Relaxed structures from a DFT study of Zn on Sn's site in free-standing monolayer 1T-SnSe2

They can include metastable forms and reference structures, such as a clean host or a free molecule. Learned potentials proposed many of the starting structures, and made any amorphous part.

A slab (Se72Sn35Zn, charge +2), relaxed in r2SCAN+rVV10:
108
Lattice="22.8928 0 0 -11.4464 19.8258 0 0 0 19" pbc="T T F"
Se 20.853 1.077 7.717
Se 11.358 17.523 7.713
Se 15.274 4.39 7.847
Se 13.348 7.705 7.825
Se 17.184 7.69 7.827
Se -3.809 11.016 7.835
Se 11.439 11.031 7.842
Se 15.253 11.034 7.823
Se 9.498 1.098 7.919
Se 13.361 1.094 7.876
Se 17.221 1.089 7.909
Se 19.137 4.346 7.899
Se 7.582 4.377 7.938
Se 11.428 4.393 7.865
Se -1.877 7.677 7.887
Se 5.698 7.675 7.923
Se 9.518 7.698 7.864
Se 0.013 11.002 7.881
Se 3.809 10.998 7.898
Se 7.626 11.022 7.875
Se -1.91 14.334 7.878
Se 1.911 14.32 7.887
Se 5.721 14.323 7.905
Se -5.735 14.36 7.879
Se 9.553 14.37 7.904
Se 13.333 14.399 7.89
Se -0.015 17.625 7.895
Se 3.819 17.619 7.905
Se 0.079 0.047 8.012
Se 1.91 7.664 7.974
Se -3.853 17.647 7.966
Se 7.605 17.609 7.956
Se 5.601 1.066 8.095
Se 0.081 4.313 8.061
Se 3.722 4.317 8.099
Se -7.67 17.741 8.052
Sn 13.354 3.307 9.437
Sn 11.45 6.61 9.424
Sn 15.256 6.608 9.403
Sn 19.066 6.624 9.443
Sn -1.915 9.93 9.441
Sn 9.541 9.911 9.434
Sn 13.351 9.907 9.399
Sn 17.166 9.911 9.398
Sn -3.804 13.202 9.436
Sn 11.438 13.206 9.446
Sn 15.27 13.199 9.435
Sn 9.549 3.311 9.483
Sn 17.155 3.302 9.453
Sn 7.642 6.613 9.484
Sn 1.908 9.935 9.496
Sn 5.729 9.929 9.474
Sn 0.002 13.218 9.455
Sn 3.81 13.214 9.474
Sn 7.617 13.211 9.476
Sn -5.678 16.464 9.545
Sn -1.888 16.51 9.491
Sn 1.903 16.518 9.473
Sn 5.69 16.502 9.515
Sn 0.017 19.822 9.472
Sn 3.804 19.816 9.479
Sn -1.917 3.343 9.584
Sn 5.742 3.315 9.592
Sn -0.027 6.675 9.554
Sn 3.841 6.664 9.575
Sn -9.509 16.493 9.573
Sn 9.479 16.514 9.557
Sn -3.754 19.819 9.568
Sn 7.595 19.778 9.561
Sn 1.883 3.55 9.887
Sn -7.43 19.68 9.88
Zn 0.007 0.003 10.525
Se 11.456 2.204 11.039
Se 15.259 2.207 11.031
Se 9.551 5.513 11.043
Se 13.361 5.513 10.999
Se 17.169 5.51 11.005
Se -3.829 8.824 11.001
Se 7.638 8.819 11.039
Se 11.455 8.815 10.997
Se 15.264 8.814 10.974
Se -5.72 12.1 10.997
Se -1.913 12.114 11.024
Se 9.543 12.112 11.027
Se 13.357 12.114 10.998
Se 7.647 2.198 11.127
Se 19.076 2.196 11.071
Se 5.729 5.521 11.13
Se -1.934 5.553 11.096
Se -0.025 8.865 11.081
Se 3.83 8.863 11.096
Se 1.9 12.129 11.056
Se 5.721 12.116 11.055
Se -7.604 15.374 11.086
Se -3.782 15.372 11.074
Se 0.007 15.407 11.054
Se 3.794 15.407 11.07
Se 7.606 15.383 11.095
Se 11.442 15.422 11.064
Se -1.857 18.71 11.092
Se 1.906 18.721 11.055
Se 5.679 18.719 11.098
Se 9.449 18.671 11.144
Se 3.747 2.16 11.197
Se -0.043 2.303 11.217
Se -9.471 18.634 11.21
Se 1.908 5.693 11.287
Se -5.561 18.629 11.279

A slab (Se72Sn35Zn), relaxed in r2SCAN+rVV10:
108
Lattice="22.8928 0 0 -11.4464 19.8258 0 0 0 19" pbc="T T F"
Se 13.4 1.103 7.736
Se 21.195 1.396 7.732
Se 7.563 4.358 7.748
Se 11.423 4.389 7.74
Se 9.508 7.685 7.747
Se 5.742 14.328 7.747
Se 11.492 17.376 7.743
Se 3.856 17.636 7.744
Se 9.517 1.078 7.763
Se 17.324 1.135 7.791
Se 3.654 4.281 7.803
Se 15.277 4.412 7.774
Se 1.855 7.742 7.815
Se 5.657 7.653 7.756
Se 13.348 7.705 7.774
Se 17.172 7.721 7.821
Se -3.831 11.04 7.82
Se -0.013 11.031 7.814
Se 3.806 11.022 7.769
Se 7.605 10.97 7.759
Se 11.442 11.002 7.785
Se 15.266 10.999 7.809
Se -5.729 14.339 7.82
Se -1.91 14.328 7.806
Se 1.914 14.328 7.767
Se 9.526 14.273 7.788
Se 13.392 14.298 7.84
Se 0.003 17.618 7.766
Se 7.698 17.678 7.777
Se 5.601 1.002 7.916
Se 19.106 4.442 7.881
Se -0.115 4.577 7.881
Se -1.936 7.771 7.861
Se -3.841 17.613 7.853
Se -7.654 17.723 7.947
Se 0.582 0.892 8.049
Sn 15.325 0.003 9.317
Sn 5.64 3.276 9.335
Sn 9.507 3.293 9.317
Sn 13.351 3.305 9.313
Sn 3.752 6.581 9.341
Sn 7.591 6.578 9.312
Sn 11.423 6.594 9.32
Sn 5.705 9.894 9.334
Sn 9.518 9.893 9.336
Sn 3.84 13.235 9.332
Sn 7.644 13.205 9.341
Sn 1.946 16.533 9.33
Sn 5.78 16.531 9.318
Sn 9.62 16.538 9.337
Sn 0.04 19.822 9.32
Sn 1.658 3.301 9.419
Sn 17.176 3.327 9.382
Sn 15.244 6.613 9.367
Sn -3.844 6.66 9.438
Sn 1.914 9.942 9.377
Sn 13.333 9.905 9.368
Sn 17.145 9.925 9.398
Sn -1.927 9.957 9.414
Sn -3.819 13.222 9.391
Sn 0.015 13.236 9.369
Sn 11.436 13.206 9.379
Sn 15.238 13.201 9.404
Sn -5.716 16.464 9.445
Sn -1.884 16.518 9.384
Sn 13.28 16.52 9.428
Sn -3.771 19.813 9.405
Sn 7.727 19.809 9.436
Sn -0.032 6.697 9.47
Sn -1.932 3.41 9.583
Sn -7.462 19.644 9.774
Zn 0.113 0.136 10.379
Se 3.655 2.165 10.916
Se 7.591 2.201 10.926
Se 11.434 2.196 10.883
Se 15.25 2.194 10.9
Se 5.675 5.466 10.899
Se 9.502 5.48 10.89
Se 13.321 5.487 10.909
Se 3.814 8.804 10.925
Se 7.6 8.767 10.901
Se 11.413 8.772 10.916
Se 1.934 12.148 10.936
Se 5.731 12.113 10.907
Se 9.523 12.069 10.934
Se 0.041 15.442 10.937
Se 3.853 15.439 10.9
Se 7.662 15.438 10.895
Se -1.841 18.733 10.944
Se 1.953 18.739 10.892
Se 5.752 18.73 10.916
Se 19.04 2.202 11.004
Se 1.91 5.513 10.973
Se 17.126 5.521 10.977
Se 15.23 8.803 10.956
Se -3.849 8.868 10.998
Se 0.004 8.882 11.005
Se -5.737 12.13 10.971
Se 13.322 12.08 10.969
Se -1.897 12.15 10.972
Se -7.644 15.412 10.987
Se -3.779 15.401 10.987
Se 11.422 15.363 11.008
Se 9.569 18.72 10.974
Se -1.966 5.629 11.076
Se -5.539 18.635 11.148
Se -9.455 18.632 11.16
Se -0.096 2.437 11.268

A slab (Se72Sn35Zn), relaxed in r2SCAN+rVV10:
108
Lattice="22.8928 0 0 -11.4464 19.8258 0 0 0 19" pbc="T T F"
Se 19.124 3.913 7.581
Se 20.467 1.945 7.711
Se 5.712 14.33 7.745
Se 9.529 14.311 7.696
Se 11.543 17.543 7.665
Se 7.616 17.725 7.67
Se 17.002 1.014 7.778
Se 9.492 1.102 7.849
Se 13.3 1.08 7.828
Se 11.435 4.397 7.813
Se 15.266 4.392 7.77
Se 9.529 7.703 7.807
Se 13.37 7.705 7.771
Se 3.812 11.009 7.847
Se 7.619 11 7.78
Se 11.454 11.012 7.752
Se 15.306 10.974 7.775
Se -5.689 14.321 7.8
Se -1.897 14.304 7.846
Se 1.889 14.297 7.827
Se 13.401 14.308 7.754
Se -3.816 17.629 7.84
Se -0.013 17.616 7.842
Se 3.76 17.607 7.801
Se -7.609 17.682 7.83
Se 5.638 1.124 7.922
Se 7.6 4.404 7.879
Se 17.295 7.621 7.865
Se 5.698 7.696 7.886
Se -3.778 10.981 7.874
Se 0.004 10.974 7.894
Se 3.762 4.397 8
Se -1.902 7.636 8.026
Se 1.895 7.701 7.972
Se 1.661 1.094 8.169
Se -0.037 4.428 8.187
Sn 9.631 16.633 9.168
Sn 18.992 0.036 9.316
Sn 17.138 3.231 9.315
Sn 15.261 6.6 9.338
Sn 9.552 9.937 9.348
Sn 13.352 9.93 9.337
Sn -7.639 13.234 9.344
Sn 7.67 13.263 9.304
Sn 11.453 13.264 9.297
Sn 5.75 16.542 9.295
Sn 13.312 16.576 9.332
Sn 7.593 -0.002 9.436
Sn 9.528 3.305 9.423
Sn 13.337 3.291 9.377
Sn 7.642 6.618 9.432
Sn 11.45 6.615 9.367
Sn -5.734 9.94 9.402
Sn 5.753 9.937 9.411
Sn -3.824 13.237 9.412
Sn 0.007 13.226 9.433
Sn 3.842 13.24 9.382
Sn -5.751 16.533 9.398
Sn -1.924 16.526 9.418
Sn 1.9 16.504 9.407
Sn -0.04 19.821 9.417
Sn 3.75 19.783 9.421
Sn 5.721 3.3 9.513
Sn 3.842 6.617 9.535
Sn -1.884 9.947 9.502
Sn 1.945 9.936 9.482
Sn -7.7 19.808 9.522
Sn 0.066 6.639 9.647
Sn 1.944 3.274 9.679
Sn -3.798 6.765 9.672
Zn 0.289 0.082 9.995
Sn -1.703 3.255 9.96
Se 9.596 18.915 10.671
Se 7.704 15.521 10.81
Se 17.18 5.436 10.916
Se 13.379 5.506 10.935
Se 11.469 8.818 10.925
Se 15.27 8.791 10.928
Se 9.563 12.145 10.894
Se 13.342 12.116 10.905
Se 5.778 12.178 10.936
Se -7.657 15.401 10.921
Se 3.857 15.443 10.939
Se 11.407 15.441 10.879
Se 5.738 18.718 10.929
Se 7.664 2.201 11.033
Se 11.456 2.209 10.984
Se 15.263 2.216 10.955
Se 18.982 2.201 11.026
Se 9.574 5.52 10.983
Se 7.671 8.842 10.974
Se -5.746 12.125 10.962
Se -1.908 12.151 11.027
Se 1.935 12.153 11.007
Se -3.828 15.421 10.986
Se 0 15.428 10.997
Se -5.697 18.705 11.018
Se -1.913 18.723 11.002
Se 1.885 18.714 11
Se 5.777 5.528 11.07
Se -3.841 8.915 11.126
Se 0.01 8.872 11.12
Se 3.864 8.868 11.051
Se -9.438 18.581 11.131
Se 3.889 2.18 11.161
Se -1.97 5.559 11.224
Se 1.981 5.557 11.2
Se 0.117 2.226 11.419

A slab (Se72Sn35Zn), relaxed in r2SCAN+rVV10:
108
Lattice="22.8928 0 0 -11.4464 19.8258 0 0 0 19" pbc="T T F"
Se 19.084 3.948 7.582
Se 20.442 2.003 7.734
Se 9.539 14.335 7.735
Se 11.542 17.61 7.727
Se 7.613 17.72 7.7
Se 16.995 1.017 7.801
Se 11.427 4.398 7.837
Se 15.253 4.39 7.786
Se 9.524 7.705 7.834
Se 13.363 7.707 7.784
Se 7.622 11.014 7.811
Se 11.45 11.019 7.776
Se 15.304 10.979 7.786
Se -5.687 14.318 7.817
Se 5.718 14.336 7.78
Se 13.397 14.306 7.774
Se 3.76 17.611 7.83
Se -7.598 17.662 7.833
Se 5.662 1.127 7.937
Se 9.496 1.103 7.877
Se 13.297 1.081 7.854
Se 7.596 4.406 7.911
Se 17.288 7.622 7.863
Se 5.697 7.698 7.923
Se -3.773 10.983 7.88
Se 0.012 10.978 7.912
Se 3.816 11.013 7.877
Se -1.891 14.306 7.864
Se 1.895 14.301 7.853
Se -3.806 17.63 7.86
Se -0.01 17.619 7.867
Se -1.887 7.64 8.03
Se 1.902 7.702 8.003
Se 1.749 1.159 8.085
Se 3.753 4.397 8.05
Se -0.031 4.432 8.213
Sn 9.599 16.635 9.229
Sn 18.983 0.053 9.337
Sn 17.134 3.245 9.336
Sn 15.258 6.6 9.347
Sn 7.667 13.266 9.339
Sn 11.453 13.261 9.329
Sn 5.743 16.549 9.329
Sn 13.332 3.295 9.4
Sn 11.446 6.615 9.388
Sn -5.724 9.932 9.406
Sn 5.751 9.938 9.443
Sn 9.55 9.936 9.375
Sn 13.353 9.927 9.352
Sn -7.622 13.221 9.362
Sn -3.815 13.231 9.426
Sn 3.841 13.24 9.412
Sn -9.528 16.536 9.362
Sn -5.735 16.532 9.413
Sn -1.919 16.525 9.44
Sn 1.9 16.506 9.433
Sn -0.041 19.824 9.446
Sn 3.747 19.791 9.448
Sn 7.596 0 9.462
Sn 5.713 3.303 9.544
Sn 9.523 3.307 9.452
Sn 7.638 6.618 9.466
Sn -1.881 9.939 9.509
Sn 1.945 9.932 9.509
Sn 0.01 13.223 9.453
Zn -11.153 19.535 9.46
Sn -7.694 19.819 9.507
Sn 3.837 6.614 9.58
Sn 1.917 3.258 9.736
Sn 0.069 6.632 9.675
Sn -3.792 6.745 9.654
Sn -1.67 3.237 10.012
Se 9.637 18.98 10.641
Se 17.17 5.452 10.927
Se 11.471 8.824 10.945
Se 15.27 8.796 10.934
Se 13.351 12.118 10.922
Se 9.564 12.151 10.923
Se -7.631 15.379 10.949
Se 7.694 15.52 10.858
Se 11.419 15.453 10.899
Se 11.454 2.211 11.012
Se 15.261 2.222 10.978
Se 18.973 2.213 11.046
Se 9.576 5.524 11.01
Se 13.376 5.514 10.952
Se 7.675 8.849 11.004
Se -5.735 12.112 10.974
Se -1.907 12.144 11.041
Se 1.934 12.154 11.033
Se 5.778 12.182 10.968
Se -3.823 15.415 11.003
Se 0.001 15.425 11.02
Se 3.855 15.445 10.968
Se -5.711 18.701 11.028
Se -1.915 18.72 11.028
Se 1.885 18.716 11.027
Se 5.742 18.722 10.957
Se 7.662 2.2 11.062
Se 5.781 5.528 11.11
Se -3.842 8.899 11.119
Se 0.006 8.873 11.14
Se 3.867 8.877 11.085
Se -9.486 18.608 11.056
Se 3.892 2.159 11.18
Se -1.985 5.56 11.231
Se 1.981 5.566 11.24
Se 0.138 2.204 11.418

A slab (Se72Sn35Zn, net moment 2 μB), relaxed in r2SCAN+rVV10:
108
Lattice="22.8928 0 0 -11.4464 19.8258 0 0 0 19" pbc="T T F"
Se 1.858 1.07 7.949
Se 5.702 1.095 7.921
Se 9.531 1.096 7.922
Se 13.359 1.097 7.92
Se 17.191 1.096 7.916
Se 21.037 1.072 7.949
Se -0.001 4.408 7.916
Se 3.801 4.39 7.918
Se 7.623 4.401 7.917
Se 11.445 4.403 7.915
Se 15.268 4.402 7.914
Se 19.093 4.39 7.917
Se -1.906 7.71 7.927
Se 1.906 7.709 7.927
Se 5.715 7.706 7.919
Se 9.536 7.711 7.913
Se 13.356 7.712 7.914
Se 17.176 7.708 7.919
Se -3.815 11.017 7.932
Se -0.001 11.016 7.932
Se 3.813 11.016 7.929
Se 7.63 11.023 7.917
Se 11.446 11.023 7.915
Se 15.263 11.024 7.92
Se -5.723 14.324 7.933
Se -1.909 14.32 7.936
Se 1.906 14.319 7.933
Se 5.722 14.321 7.926
Se 9.545 14.34 7.915
Se 13.349 14.341 7.919
Se -7.628 17.622 7.923
Se -3.818 17.622 7.934
Se -0.002 17.621 7.933
Se 3.816 17.622 7.927
Se 7.628 17.623 7.915
Se 11.448 17.681 7.948
Zn -0.002 0.002 9.504
Sn 3.766 0 9.501
Sn 7.614 0 9.504
Sn 11.446 0 9.501
Sn 15.279 0.001 9.497
Sn 19.126 0 9.497
Sn -1.883 3.262 9.497
Sn 1.883 3.262 9.494
Sn 5.708 3.296 9.497
Sn 9.534 3.303 9.493
Sn 13.358 3.303 9.49
Sn 17.184 3.297 9.492
Sn -3.807 6.594 9.497
Sn 0 6.592 9.499
Sn 3.806 6.595 9.498
Sn 7.627 6.606 9.491
Sn 11.446 6.609 9.487
Sn 15.265 6.606 9.49
Sn -5.724 9.913 9.499
Sn -1.908 9.908 9.507
Sn 1.906 9.908 9.506
Sn 5.723 9.913 9.497
Sn 9.539 9.918 9.489
Sn 13.353 9.918 9.491
Sn -7.64 13.233 9.501
Sn -3.82 13.221 9.511
Sn 0 13.218 9.512
Sn 3.819 13.22 9.505
Sn 7.639 13.232 9.495
Sn 11.446 13.234 9.493
Sn -5.738 16.531 9.508
Sn -1.913 16.524 9.512
Sn 1.912 16.524 9.508
Sn 5.737 16.53 9.498
Sn -9.564 16.564 9.5
Sn 9.562 16.565 9.494
Se 0.001 2.147 11.047
Se -9.59 18.754 11.05
Se 9.587 18.752 11.046
Se 3.816 2.206 11.078
Se 7.628 2.206 11.071
Se 11.447 2.206 11.068
Se 15.266 2.205 11.067
Se 19.075 2.204 11.076
Se -1.902 5.487 11.076
Se 1.9 5.485 11.076
Se 5.722 5.505 11.069
Se 9.538 5.508 11.066
Se 13.354 5.508 11.065
Se 17.17 5.504 11.067
Se -3.817 8.803 11.078
Se 0 8.802 11.08
Se 3.816 8.804 11.077
Se 7.632 8.812 11.066
Se 11.445 8.813 11.065
Se 15.259 8.811 11.067
Se -5.732 12.119 11.081
Se -1.91 12.113 11.085
Se 1.911 12.114 11.083
Se 5.731 12.12 11.076
Se 9.54 12.118 11.066
Se 13.35 12.118 11.069
Se -7.648 15.436 11.082
Se -3.823 15.424 11.087
Se 0.001 15.423 11.086
Se 3.824 15.425 11.08
Se 7.646 15.437 11.075
Se 11.444 15.418 11.076
Se -5.746 18.731 11.084
Se -1.914 18.73 11.082
Se 1.916 18.73 11.079
Se 5.745 18.729 11.076

A slab (Se72Sn35Zn, charge +1, net moment 1 μB), relaxed in r2SCAN+rVV10:
108
Lattice="22.8928 0 0 -11.4464 19.8258 0 0 0 19" pbc="T T F"
Se 19.182 3.841 7.567
Se 20.499 1.854 7.696
Se 15.279 4.397 7.742
Se 7.633 17.68 7.712
Se 16.995 0.99 7.754
Se 13.297 1.075 7.824
Se 11.434 4.4 7.802
Se 9.527 7.712 7.803
Se 13.37 7.722 7.76
Se 7.622 11.02 7.797
Se 11.455 11.041 7.778
Se 15.287 11.036 7.808
Se 5.716 14.327 7.782
Se 9.549 14.335 7.751
Se 3.76 17.595 7.816
Se 11.567 17.565 7.802
Se 9.486 1.097 7.874
Se 7.596 4.397 7.885
Se 5.695 7.693 7.884
Se 17.29 7.663 7.873
Se -3.783 11.001 7.905
Se -0.005 10.979 7.908
Se 3.807 11.009 7.86
Se -5.708 14.346 7.885
Se -1.911 14.315 7.888
Se 1.884 14.298 7.85
Se 13.356 14.404 7.855
Se -3.83 17.628 7.909
Se -0.019 17.616 7.868
Se 5.634 1.103 7.977
Se 3.754 4.37 8.013
Se -1.915 7.63 8.033
Se 1.887 7.692 7.975
Se -7.628 17.651 7.975
Se 1.675 1.025 8.226
Se -0.027 4.403 8.18
Sn 18.986 0.031 9.296
Sn 17.144 3.216 9.276
Sn 15.264 6.603 9.318
Sn 13.352 9.929 9.347
Sn 5.723 16.535 9.335
Sn 9.569 16.575 9.282
Sn 11.412 0.001 9.436
Sn 9.534 3.31 9.43
Sn 13.342 3.295 9.358
Sn 7.642 6.616 9.43
Sn 11.453 6.617 9.354
Sn 5.741 9.93 9.421
Sn 9.547 9.931 9.359
Sn -5.74 9.959 9.423
Sn -7.627 13.248 9.424
Sn 3.826 13.232 9.408
Sn 7.643 13.246 9.351
Sn 11.446 13.252 9.366
Sn 1.894 16.506 9.431
Sn 3.745 19.785 9.419
Sn 7.609 0.005 9.493
Sn 5.728 3.303 9.535
Sn 3.836 6.615 9.538
Sn 1.936 9.931 9.491
Sn -1.883 9.954 9.522
Sn -3.816 13.24 9.469
Sn 0.005 13.227 9.459
Sn -5.72 16.539 9.512
Sn -1.914 16.532 9.466
Sn 0.056 6.636 9.649
Sn -9.522 16.566 9.571
Sn -7.67 19.811 9.619
Sn 1.938 3.28 9.703
Sn -3.803 6.804 9.697
Sn -1.736 3.272 9.916
Zn 0.322 0.131 10.137
Se 9.615 18.896 10.665
Se 15.277 2.226 10.935
Se 17.196 5.419 10.885
Se 13.388 5.511 10.916
Se 11.467 8.822 10.929
Se 15.267 8.79 10.931
Se 9.546 12.139 10.93
Se 13.346 12.117 10.947
Se 7.664 15.492 10.887
Se 5.75 18.726 10.937
Se 11.469 2.223 10.987
Se 18.987 2.182 11.007
Se 9.581 5.531 10.98
Se 7.665 8.84 10.978
Se -5.74 12.12 11.017
Se 1.93 12.144 11.029
Se 5.759 12.16 10.967
Se 0.009 15.427 11.033
Se 3.846 15.438 10.971
Se 11.38 15.436 10.979
Se -1.893 18.732 11.045
Se 1.897 18.722 11.015
Se 7.671 2.219 11.064
Se 5.772 5.533 11.076
Se 0.006 8.867 11.13
Se 3.856 8.857 11.059
Se -1.9 12.149 11.064
Se -7.615 15.374 11.07
Se -3.803 15.418 11.061
Se -5.673 18.722 11.113
Se 3.877 2.201 11.203
Se -1.969 5.561 11.222
Se 1.97 5.559 11.208
Se -3.844 8.936 11.155
Se -9.424 18.615 11.272
Se 0.081 2.261 11.433

A slab (Se72Sn35Zn, charge +2), relaxed in HSE06:
108
Lattice="22.9362 0 0 -11.4681 19.8634 0 0 0 19" pbc="T T F"
Se 20.88 1.061 7.713
Se 11.359 17.551 7.71
Se 13.371 7.719 7.848
Se 17.215 7.709 7.847
Se 15.284 11.052 7.844
Se 9.519 1.1 7.948
Se 13.383 1.096 7.905
Se 17.246 1.091 7.926
Se 11.449 4.402 7.892
Se 15.299 4.4 7.867
Se 19.174 4.363 7.915
Se -1.882 7.699 7.908
Se 9.536 7.713 7.892
Se -3.814 11.039 7.86
Se 0.014 11.027 7.912
Se 3.816 11.02 7.93
Se 7.639 11.041 7.904
Se 11.459 11.048 7.864
Se 1.914 14.347 7.923
Se 5.726 14.345 7.933
Se -5.74 14.383 7.902
Se -1.911 14.362 7.909
Se 9.566 14.39 7.923
Se 13.365 14.423 7.908
Se -0.016 17.659 7.928
Se 3.819 17.651 7.934
Se 0.046 0.026 7.992
Se 7.597 4.387 7.964
Se 1.913 7.682 8.001
Se 5.711 7.694 7.951
Se 7.604 17.633 7.97
Se -3.858 17.68 7.995
Se 5.616 1.062 8.122
Se 0.083 4.328 8.082
Se 3.725 4.332 8.126
Se -7.678 17.772 8.075
Sn 13.379 3.314 9.449
Sn 11.471 6.623 9.435
Sn 15.284 6.621 9.41
Sn 19.099 6.642 9.446
Sn 9.559 9.93 9.447
Sn 13.376 9.926 9.408
Sn 17.199 9.93 9.405
Sn -7.635 13.221 9.44
Sn -3.809 13.226 9.449
Sn 11.459 13.23 9.448
Sn 9.567 3.318 9.496
Sn 17.188 3.309 9.453
Sn 7.657 6.626 9.497
Sn 5.741 9.948 9.491
Sn -1.919 9.952 9.452
Sn 1.912 9.957 9.513
Sn 0.003 13.244 9.475
Sn 3.817 13.239 9.494
Sn 7.63 13.235 9.489
Sn -1.889 16.541 9.509
Sn 5.697 16.531 9.526
Sn 1.906 16.55 9.493
Sn 0.018 19.861 9.489
Sn 3.809 19.854 9.49
Sn 5.752 3.321 9.598
Sn -1.922 3.366 9.587
Sn -0.03 6.697 9.562
Sn 3.85 6.681 9.584
Sn -9.516 16.517 9.578
Sn -5.683 16.49 9.554
Sn 9.489 16.544 9.552
Sn 7.604 19.81 9.553
Sn -3.757 19.857 9.58
Sn 1.883 3.574 9.903
Sn -7.431 19.707 9.897
Zn 0.005 -0.001 10.518
Se 11.477 2.211 11.039
Se 15.292 2.214 11.024
Se 19.119 2.2 11.048
Se 9.568 5.524 11.041
Se 13.387 5.525 10.995
Se 17.203 5.52 10.993
Se -3.838 8.841 10.995
Se 7.654 8.835 11.039
Se 11.478 8.832 10.993
Se 15.293 8.831 10.967
Se -5.732 12.122 10.992
Se -1.918 12.137 11.026
Se 9.564 12.137 11.022
Se 13.382 12.14 10.988
Se 11.466 15.458 11.043
Se 7.657 2.202 11.123
Se 5.737 5.529 11.125
Se -1.939 5.573 11.087
Se -0.026 8.885 11.08
Se 3.837 8.879 11.097
Se 5.733 12.138 11.058
Se 1.904 12.152 11.062
Se -7.612 15.399 11.079
Se -3.788 15.4 11.074
Se 0.007 15.438 11.061
Se 3.803 15.438 11.074
Se 7.622 15.411 11.088
Se -1.861 18.747 11.094
Se 9.45 18.697 11.13
Se 1.909 18.76 11.058
Se 5.69 18.758 11.09
Se 3.746 2.16 11.182
Se -0.047 2.32 11.204
Se -9.479 18.66 11.202
Se 1.909 5.717 11.29
Se -5.563 18.657 11.283

A slab (Se72Sn35Zn, charge +1, net moment 1 μB), relaxed in HSE06:
108
Lattice="22.9362 0 0 -11.4681 19.8634 0 0 0 19" pbc="T T F"
Se 19.169 3.83 7.528
Se 17.021 0.971 7.739
Se 20.518 1.899 7.709
Se 7.629 17.69 7.701
Se 13.313 1.07 7.838
Se 11.444 4.403 7.836
Se 15.293 4.402 7.75
Se 9.538 7.714 7.847
Se 13.386 7.731 7.79
Se 7.626 11.015 7.832
Se 11.47 11.047 7.81
Se 15.307 11.057 7.84
Se 5.712 14.327 7.799
Se 9.552 14.32 7.758
Se 11.584 17.53 7.786
Se 3.751 17.61 7.822
Se 9.5 1.094 7.916
Se 7.608 4.399 7.942
Se 5.703 7.697 7.939
Se 17.312 7.693 7.899
Se -3.795 11.017 7.944
Se 3.805 11.012 7.903
Se -1.923 14.334 7.929
Se 1.876 14.308 7.882
Se -5.725 14.369 7.924
Se 13.372 14.43 7.886
Se -0.031 17.64 7.899
Se 5.655 1.102 8.034
Se 1.888 7.7 8.026
Se -0.011 10.99 7.953
Se -7.649 17.682 8.021
Se -3.842 17.657 7.952
Se 3.773 4.383 8.074
Se -1.926 7.64 8.071
Se -0.02 4.407 8.224
Se 1.723 1.053 8.271
Sn 17.174 3.21 9.247
Sn 9.56 16.559 9.248
Sn 19.005 0.018 9.268
Sn 15.29 6.609 9.321
Sn 5.72 16.547 9.318
Sn 13.365 3.295 9.359
Sn 11.472 6.621 9.378
Sn 9.56 9.937 9.383
Sn 13.373 9.938 9.366
Sn -5.761 9.976 9.44
Sn 3.823 13.242 9.425
Sn 7.644 13.248 9.355
Sn -7.646 13.263 9.442
Sn 11.462 13.261 9.376
Sn 1.89 16.526 9.438
Sn 3.75 19.811 9.402
Sn -0.035 19.857 9.45
Sn 7.627 0 9.528
Sn 9.553 3.309 9.463
Sn 7.655 6.621 9.472
Sn 1.932 9.938 9.526
Sn 5.746 9.936 9.453
Sn -0.003 13.243 9.486
Sn -3.829 13.258 9.496
Sn -5.734 16.565 9.539
Sn -1.922 16.556 9.491
Sn 5.744 3.306 9.584
Sn 3.844 6.624 9.582
Sn -1.894 9.967 9.55
Sn -9.534 16.576 9.6
Sn 1.954 3.294 9.742
Sn 0.052 6.637 9.679
Sn -3.82 6.828 9.711
Sn -7.675 19.85 9.657
Sn -1.731 3.257 9.944
Zn 0.359 0.163 10.173
Se 9.651 18.915 10.56
Se 15.317 2.22 10.905
Se 17.233 5.415 10.855
Se 13.419 5.511 10.911
Se 11.488 8.831 10.937
Se 15.292 8.797 10.931
Se 13.364 12.135 10.948
Se 9.556 12.157 10.928
Se 7.667 15.511 10.861
Se 5.761 18.745 10.902
Se 11.502 2.217 10.989
Se 19.013 2.165 10.979
Se 9.605 5.533 10.999
Se 7.68 8.853 10.997
Se -5.758 12.136 11.025
Se 1.926 12.159 11.042
Se 5.764 12.177 10.971
Se 0.009 15.451 11.038
Se 3.85 15.46 10.959
Se 11.379 15.46 10.959
Se 1.911 18.751 11.002
Se 7.693 2.214 11.09
Se 5.786 5.541 11.109
Se -0.008 8.871 11.145
Se 3.859 8.872 11.083
Se -1.91 12.166 11.078
Se -7.631 15.388 11.084
Se -3.815 15.441 11.074
Se -5.681 18.747 11.133
Se -1.889 18.76 11.056
Se 3.888 2.203 11.236
Se -1.992 5.552 11.215
Se 1.972 5.572 11.233
Se -3.86 8.95 11.168
Se -9.431 18.624 11.288
Se 0.085 2.286 11.472
